Relaxed structures: Ama2 Sr2GeSe4(010) on C2/m As2Te3(001)

2 cells of Sr2GeSe4(010) on 5 of As2Te3(001), with [101] along [1-50]; the film is strained by −1.5% and −2.3% in the plane and +1.7% along its normal. The learned potential PET-MAD placed the film on the substrate, for up to three pairs of terminations. DFT then relaxed up to 6 Å on each side of the interface, with the rest of the substrate held and the rest of the film rigid, and the same atoms of each slab alone.

The interface (60 As, 16 Ge, 64 Se, 32 Sr and 90 Te atoms), relaxed in r2SCAN+rVV10:
262
Lattice="-10.0541 -7.3267 0 10.0541 -7.3267 0 0 0 64" pbc="T T F"
As -6.018 -7.676 6.624
As -1.996 -7.676 6.624
As 2.025 -7.676 6.624
As 6.047 -7.676 6.624
As 0.014 -0.349 6.624
Te 0.003 -12.551 7.471
Te -6.029 -5.224 7.471
Te -2.008 -5.224 7.471
Te 2.014 -5.224 7.471
Te 6.036 -5.224 7.471
Te -8.029 -8.746 8.061
Te -4.008 -8.746 8.061
Te 0.014 -8.746 8.061
Te 4.036 -8.746 8.061
Te 8.057 -8.746 8.061
As -8.047 -6.027 9.44
As -4.025 -6.027 9.44
As -0.003 -6.027 9.44
As 4.018 -6.027 9.44
As 8.04 -6.027 9.44
Te -2.01 -10.848 10.537
Te 2.012 -10.848 10.537
Te -4.021 -3.521 10.537
Te 0.001 -3.521 10.537
Te 4.022 -3.521 10.537
Te -0.002 -14.357 11.193
Te -6.034 -7.03 11.193
Te -2.012 -7.03 11.193
Te 2.009 -7.03 11.193
Te 6.031 -7.03 11.193
As 0 -11.829 12.289
As -6.032 -4.503 12.289
As -2.011 -4.503 12.289
As 2.011 -4.503 12.289
As 6.032 -4.503 12.289
Te -4.022 -9.211 13.749
Te 0 -9.211 13.749
Te 4.022 -9.211 13.749
Te -2.011 -1.884 13.749
Te 2.011 -1.884 13.749
Te -2.011 -12.734 14.22
Te 2.011 -12.734 14.22
Te -4.022 -5.407 14.22
Te 0 -5.407 14.22
Te 4.022 -5.407 14.22
As -2.011 -10.3 15.247
As 2.011 -10.3 15.247
As -4.022 -2.974 15.247
As 0 -2.974 15.247
As 4.022 -2.974 15.247
As 0 -14.109 16.5
As -6.032 -6.782 16.5
As -2.011 -6.782 16.5
As 2.011 -6.782 16.5
As 6.032 -6.782 16.5
Te -4.022 -11.675 17.527
Te 0 -11.675 17.527
Te 4.022 -11.675 17.527
Te -2.011 -4.349 17.527
Te 2.011 -4.349 17.527
Te -8.043 -7.872 17.998
Te -4.022 -7.872 17.998
Te 0 -7.872 17.998
Te 4.022 -7.872 17.998
Te 8.043 -7.872 17.998
As -2.011 -12.58 19.458
As 2.011 -12.58 19.458
As -4.022 -5.253 19.458
As 0 -5.253 19.458
As 4.022 -5.253 19.458
Te -6.032 -10.048 20.544
Te -2.011 -10.048 20.544
Te 2.011 -10.048 20.544
Te 6.032 -10.048 20.544
Te 0 -2.721 20.544
Te 0 -13.552 21.193
Te -6.032 -6.225 21.193
Te -2.011 -6.225 21.193
Te 2.011 -6.225 21.193
Te 6.032 -6.225 21.193
As -4.022 -11.02 22.279
As 0 -11.02 22.279
As 4.022 -11.02 22.279
As -2.011 -3.693 22.279
As 2.011 -3.693 22.279
Te -8.043 -8.401 23.738
Te -4.022 -8.401 23.738
Te 0 -8.401 23.738
Te 4.022 -8.401 23.738
Te 8.043 -8.401 23.738
Te -2.011 -11.924 24.21
Te 2.011 -11.924 24.21
Te -4.022 -4.597 24.21
Te 0 -4.597 24.21
Te 4.022 -4.597 24.21
As -6.033 -9.491 25.236
As -2.011 -9.491 25.236
As 2.011 -9.491 25.236
As 6.032 -9.491 25.236
As 0 -2.164 25.236
As 0 -13.299 26.49
As -6.032 -5.972 26.49
As -2.011 -5.972 26.49
As 2.011 -5.972 26.49
As 6.032 -5.972 26.49
Te -4.022 -10.866 27.517
Te 0 -10.866 27.517
Te 4.022 -10.866 27.517
Te -2.011 -3.539 27.517
Te 2.011 -3.539 27.517
Te -8.043 -7.062 27.988
Te -4.022 -7.062 27.988
Te 0 -7.062 27.988
Te 4.022 -7.062 27.988
Te 8.043 -7.062 27.988
As -2.011 -11.77 29.448
As 2.011 -11.77 29.448
As -4.022 -4.444 29.448
As 0 -4.443 29.448
As 4.022 -4.444 29.448
Te 6.032 -9.276 30.535
Te -6.022 -9.281 30.605
Te -2.009 -9.269 30.606
Te 1.986 -9.271 30.59
Te -0.021 -1.947 30.635
Te -2.009 -5.486 31.133
Te 6.038 -5.503 31.12
Te -0.009 -12.783 31.175
Te -6.028 -5.456 31.168
Te 1.998 -5.444 31.197
As -3.953 -10.36 32.258
As -0.074 -10.326 32.314
As 4.042 -10.312 32.284
As -2 -2.955 32.309
As 1.958 -3.02 32.323
Te 8.057 -7.764 33.81
Te -4.01 -7.803 33.883
Te 3.972 -7.686 33.894
Te 2.026 -11.361 34.059
Te -0.051 -4.039 34.137
Te 4.06 -3.995 34.094
Te -2.01 -11.351 34.201
Te 0.006 -7.827 34.221
Te -4.076 -3.924 34.216
Te -8.031 -7.788 34.395
As 6.033 -8.828 35.158
As -5.883 -9.055 35.359
As -2.092 -9.036 35.367
As 2.002 -9.153 35.467
As -0.045 -1.845 35.542
Sr -6.566 -5.297 36.791
Sr 3.553 -5.485 36.9
Se 0.785 -10.768 37.315
Se -3.736 -6.181 37.282
Se 6.439 -6.048 37.301
Se 1.33 -3.33 37.31
Sr 6.218 -8.829 38.549
Sr -3.92 -8.885 38.624
Se 9.234 -7.75 38.702
Se -0.945 -7.706 38.856
Se 2.824 -7.661 38.87
Ge 0.92 -9.098 39.017
Se -7.109 -7.486 38.972
Ge 1.129 -1.68 39.023
Se 4.24 -11.098 39.363
Ge -3.885 -5.142 39.397
Ge 6.179 -5.148 39.467
Se 4.195 -3.882 39.491
Se -2.022 -3.763 39.66
Se -2.049 -11.092 39.83
Sr 0.707 -5.381 39.821
Sr 0.687 -12.723 39.862
Se 6.099 -6.893 41.099
Se -3.973 -6.806 41.121
Se 1.149 -2.747 41.127
Se 1.097 -10.093 41.152
Sr -1.497 -8.664 41.921
Sr 3.558 -8.557 41.884
Sr -6.478 -8.514 41.924
Sr -1.475 -1.397 41.89
Se -9.047 -6.898 42.632
Se 1.007 -6.898 42.632
Se -4.032 -10.02 42.731
Se 6.022 -10.02 42.731
Sr -4.057 -5.368 43.955
Sr 5.997 -5.368 43.955
Se -0.957 -11.268 44.224
Se 2.9 -11.225 44.239
Se -0.957 -3.941 44.224
Se 2.9 -3.898 44.239
Ge 0.986 -12.58 44.321
Ge 0.986 -5.253 44.321
Ge -4.042 -8.917 44.841
Ge 6.013 -8.917 44.841
Se -5.984 -7.604 44.935
Se -2.127 -7.561 44.929
Se 4.07 -7.604 44.935
Se 7.927 -7.561 44.929
Sr 0.967 -9.032 45.205
Sr 0.968 -1.705 45.205
Se 0.992 -13.683 46.431
Se 0.992 -6.356 46.431
Se -4.02 -10.563 46.529
Se -4.02 -3.237 46.529
Sr -1.521 -12.275 47.27
Sr -6.547 -4.956 47.266
Sr 3.507 -4.956 47.266
Sr -1.521 -4.948 47.27
Se 1.007 -10.562 48.003
Se 1.007 -3.235 48.003
Se -4.032 -6.357 48.102
Se 6.022 -6.357 48.102
Sr -4.057 -9.031 49.326
Sr 5.997 -9.031 49.326
Se -7.154 -7.561 49.61
Se -0.957 -7.605 49.595
Se 2.9 -7.561 49.61
Se 9.097 -7.605 49.595
Ge 0.986 -8.916 49.692
Ge 0.986 -1.59 49.692
Ge -4.041 -5.253 50.212
Ge 6.013 -5.253 50.212
Se 4.07 -11.268 50.306
Se -2.127 -11.225 50.3
Se -2.127 -3.898 50.3
Se 4.07 -3.941 50.306
Sr 0.967 -12.695 50.576
Sr 0.967 -5.368 50.576
Se 0.992 -10.02 51.802
Se 0.992 -2.693 51.802
Se -4.02 -6.9 51.9
Se 6.034 -6.9 51.9
Sr -6.471 -8.746 52.61
Sr 3.583 -8.746 52.61
Sr -1.494 -8.556 52.626
Sr -1.494 -1.229 52.626
Se -8.987 -6.881 53.404
Se 1.068 -6.881 53.404
Se -3.892 -10.117 53.453
Se 6.162 -10.117 53.453
Sr -4.442 -5.438 54.678
Sr 5.612 -5.438 54.678
Se 2.969 -11.125 54.76
Se 2.969 -3.798 54.76
Se -0.789 -11.146 54.943
Se -0.789 -3.819 54.943
Ge 1.14 -12.495 55.064
Ge 1.14 -5.168 55.064
Ge -4.038 -9.19 55.64
Ge 6.017 -9.19 55.64
Se -2.185 -7.668 55.692
Se 7.869 -7.668 55.692
Sr 1.158 -8.827 55.809
Se -5.934 -7.817 55.75
Se 4.12 -7.817 55.75
Sr 1.158 -1.5 55.809
Se 1.233 -13.438 57.253
Se -4.077 -10.882 57.252
Se 1.233 -6.111 57.253
Se -4.077 -3.555 57.252
Sr -1.613 -12.58 57.388
Sr -1.613 -5.253 57.388

The strained slab of Ama2 Sr2GeSe4(010) alone (16 Ge, 64 Se and 32 Sr atoms), relaxed in r2SCAN+rVV10:
112
Lattice="-10.0541 -7.3267 0 10.0541 -7.3267 0 0 0 33.6" pbc="T T F"
Sr -6.628 -5.276 6.659
Sr 3.426 -5.275 6.66
Se 0.988 -10.866 6.795
Se -3.786 -6.122 6.809
Se 6.268 -6.122 6.809
Se 0.987 -3.54 6.796
Sr -3.89 -8.839 8.238
Sr 6.161 -8.838 8.239
Se -0.915 -7.826 8.313
Se 9.138 -7.825 8.315
Ge 0.99 -9.194 8.438
Se -7.206 -7.667 8.396
Se 2.849 -7.667 8.397
Ge 0.989 -1.867 8.438
Ge -3.897 -5.17 8.992
Ge 6.158 -5.169 8.993
Se 4.224 -11.15 9.111
Se 4.226 -3.821 9.11
Se -2.061 -11.124 9.279
Se -2.062 -3.796 9.277
Sr 0.598 -12.766 9.353
Sr 0.595 -5.439 9.353
Se 1.115 -10.133 10.62
Se 1.114 -2.806 10.62
Se -3.974 -6.882 10.658
Se 6.079 -6.882 10.659
Sr -6.532 -8.565 11.443
Sr 3.522 -8.564 11.444
Sr -1.464 -8.748 11.455
Sr -1.464 -1.42 11.454
Se -9.062 -6.908 12.166
Se 0.992 -6.908 12.166
Se -4.047 -10.03 12.265
Se 6.007 -10.03 12.265
Sr -4.072 -5.378 13.489
Sr 5.982 -5.378 13.489
Se -0.972 -11.278 13.758
Se 2.885 -11.235 13.773
Se -0.972 -3.951 13.758
Se 2.885 -3.908 13.773
Ge 0.971 -12.59 13.855
Ge 0.971 -5.263 13.855
Ge -4.056 -8.927 14.375
Ge 5.998 -8.927 14.375
Se -5.999 -7.615 14.469
Se -2.142 -7.572 14.463
Se 4.055 -7.615 14.469
Se 7.912 -7.572 14.463
Sr 0.953 -9.042 14.739
Sr 0.952 -1.715 14.739
Se 0.977 -13.693 15.965
Se 0.977 -6.366 15.965
Se -4.035 -10.573 16.063
Se -4.035 -3.247 16.063
Sr -1.536 -12.285 16.804
Sr -6.562 -4.966 16.8
Sr -1.536 -4.958 16.804
Sr 3.492 -4.966 16.8
Se 0.992 -10.572 17.537
Se 0.992 -3.245 17.537
Se -4.047 -6.367 17.636
Se 6.007 -6.367 17.636
Sr -4.072 -9.041 18.86
Sr 5.982 -9.041 18.86
Se -7.169 -7.571 19.144
Se -0.972 -7.615 19.129
Se 2.885 -7.571 19.144
Se 9.082 -7.615 19.129
Ge 0.971 -8.926 19.226
Ge 0.971 -1.6 19.226
Ge -4.056 -5.263 19.746
Ge 5.998 -5.263 19.746
Se 4.055 -11.278 19.84
Se -2.142 -11.235 19.834
Se 4.055 -3.951 19.84
Se -2.142 -3.908 19.834
Sr 0.953 -12.705 20.11
Sr 0.953 -5.379 20.11
Se 0.977 -10.03 21.336
Se 0.977 -2.703 21.336
Se -4.035 -6.91 21.434
Se 6.019 -6.91 21.434
Sr -6.486 -8.756 22.144
Sr 3.568 -8.756 22.144
Sr -1.509 -8.566 22.16
Sr -1.509 -1.239 22.16
Se -9.002 -6.892 22.939
Se 1.053 -6.892 22.939
Se -3.907 -10.127 22.987
Se 6.147 -10.127 22.987
Sr -4.457 -5.448 24.212
Sr 5.597 -5.448 24.212
Se 2.954 -11.135 24.294
Se 2.954 -3.809 24.294
Se -0.804 -11.156 24.477
Se -0.804 -3.829 24.477
Ge 1.125 -12.505 24.598
Ge 1.125 -5.178 24.598
Ge -4.053 -9.2 25.174
Ge 6.002 -9.2 25.174
Se -2.2 -7.678 25.226
Se 7.854 -7.678 25.226
Sr 1.143 -8.837 25.343
Se -5.949 -7.827 25.284
Se 4.105 -7.827 25.284
Sr 1.143 -1.51 25.343
Se 1.218 -13.448 26.787
Se -4.092 -10.892 26.786
Se 1.218 -6.122 26.787
Se -4.092 -3.565 26.786
Sr -1.628 -12.59 26.922
Sr -1.628 -5.263 26.922
